Relaxed crystal structures

LaPdSiH (P4/nmm), relaxed in r2SCAN:
{"group": "P4/nmm", "origin": 2, "cell": {"a": 4.171, "c": 7.952}, "sites": [["La", "2c", 0.25, 0.25, 0.3349], ["Pd", "2a", 0.75, 0.25, 0], ["Si", "2c", 0.25, 0.25, 0.8383], ["H", "2b", 0.75, 0.25, 0.5]]}

LaPdSiH (P-6m2), relaxed in r2SCAN:
{"group": "P-6m2", "cell": {"a": 4.465, "c": 3.886}, "sites": [["La", "1a", 0, 0, 0], ["Pd", "1d", "1/3", "2/3", 0.5], ["Si", "1f", "2/3", "1/3", 0.5], ["H", "1c", "1/3", "2/3", 0]]}

LaPdSiH (Imm2), no spin, relaxed in r2SCAN:
{"group": "Imm2", "cell": {"a": 4.279, "b": 8.859, "c": 7.379}, "sites": [["Pd", "2a", 0, 0, 0], ["Pd", "2b", 0, 0.5, -0.0018], ["H", "4d", 0, 0.19, 0.0013], ["Si", "2a", 0, 0, 0.3449], ["Si", "2b", 0, 0.5, 0.32], ["La", "4d", 0, 0.254, 0.668]]}
